Relaxed crystal structures

TiO(SO4) (C2/c), relaxed in r2SCAN+rVV10:
{"group": "C2/c", "cell": {"a": 6.873, "b": 7.896, "c": 6.995, "beta": 115.87}, "sites": [["Ti", "4b", 0, 0.5, 0], ["S", "4e", 0, 0.1552, 0.25], ["O", "4e", 0, 0.5682, 0.25], ["O", "8f", 0.18, 0.046, 0.3871], ["O", "8f", 0.0661, 0.2607, 0.114]]}

CrTiO5 (C2/c), relaxed in r2SCAN+rVV10:
{"group": "C2/c", "cell": {"a": 7.654, "b": 7.456, "c": 7.217, "beta": 118.96}, "sites": [["Ti", "4b", 0, 0.5, 0], ["Cr", "4e", 0, 0.1071, 0.25], ["O", "4e", 0, 0.5524, 0.25], ["O", "8f", 0.2009, -0.017, 0.3432], ["O", "8f", -0.013, 0.24, 0.0626]]}

CrSiO5 (Cmc21), relaxed in r2SCAN+rVV10:
{"group": "Cmc2_1", "cell": {"a": 5.487, "b": 14.663, "c": 4.939}, "sites": [["Cr", "4a", 0, 0.1746, 0], ["Si", "4a", 0, 0.4391, 0.4449], ["O", "4a", 0, 0.1715, 0.3162], ["O", "4a", 0, 0.2763, 0.9037], ["O", "4a", 0, 0.4716, 0.7554], ["O", "8b", 0.2416, 0.3795, 0.3767]]}

CrTiO5 (Cmc21), relaxed in r2SCAN+rVV10:
{"group": "Cmc2_1", "cell": {"a": 6.581, "b": 11.964, "c": 5.321}, "sites": [["Cr", "4a", 0, 0.1946, 0], ["Ti", "4a", 0, 0.4038, 0.4715], ["O", "4a", 0, 0.2509, 0.2775], ["O", "4a", 0, 0.2907, 0.7856], ["O", "4a", 0, 0.4779, 0.1785], ["O", "8b", 0.2037, 0.115, 0.9719]]}

CrTiO5 (P4/n), relaxed in r2SCAN+rVV10:
{"group": "P4/n", "origin": 2, "cell": {"a": 6.515, "c": 3.911}, "sites": [["Ti", "2c", 0.25, 0.25, 0.2007], ["Cr", "2b", 0.25, 0.75, 0.5], ["O", "2c", 0.25, 0.25, 0.7688], ["O", "8g", 0.3047, 0.55, 0.2637]]}

TiO(SeO4) (P4/n), relaxed in r2SCAN+rVV10:
{"group": "P4/n", "origin": 2, "cell": {"a": 6.457, "c": 3.919}, "sites": [["Ti", "2c", 0.25, 0.25, 0.2163], ["Se", "2b", 0.25, 0.75, 0.5], ["O", "2c", 0.25, 0.25, 0.7873], ["O", "8g", 0.3184, 0.5528, 0.2626]]}

CrZrO5 (P4/n), relaxed in r2SCAN+rVV10:
{"group": "P4/n", "origin": 2, "cell": {"a": 6.832, "c": 4.02}, "sites": [["Zr", "2c", 0.25, 0.25, 0.24], ["Cr", "2b", 0.25, 0.75, 0.5], ["O", "2c", 0.25, 0.25, 0.7567], ["O", "8g", 0.3014, 0.5597, 0.2682]]}

CrTiO5 (P-1), relaxed in r2SCAN+rVV10:
{"group": "P-1", "cell": {"a": 5.794, "b": 3.891, "c": 7.599, "alpha": 104.85, "beta": 79.56, "gamma": 89.59}, "sites": [["Ti", "2i", 0.1645, 0.6592, 0.8792], ["Cr", "2i", 0.2931, 0.147, 0.2901], ["O", "2i", 0.1235, 0.2134, 0.9145], ["O", "2i", 0.3258, 0.8139, 0.1034], ["O", "2i", 0.0444, 0.3745, 0.2943], ["O", "2i", 0.5425, 0.3763, 0.2776], ["O", "2i", 0.2627, 1.0072, 0.4678]]}

CrTiO5 (Cc), relaxed in r2SCAN+rVV10:
{"group": "Cc", "cell": {"a": 7.669, "b": 7.404, "c": 7.319, "beta": 119.42}, "sites": [["Ti", "4a", 0, 0.5079, 0.022], ["Cr", "4a", 0.0014, 0.1065, 0.2524], ["O", "4a", 0.0011, 0.5568, 0.252], ["O", "4a", 0.2016, 0.9798, 0.3424], ["O", "4a", 0.7993, 0.9827, 0.1575], ["O", "4a", 0.9872, 0.242, 0.0683], ["O", "4a", 0.0162, 0.2365, 0.4406]]}
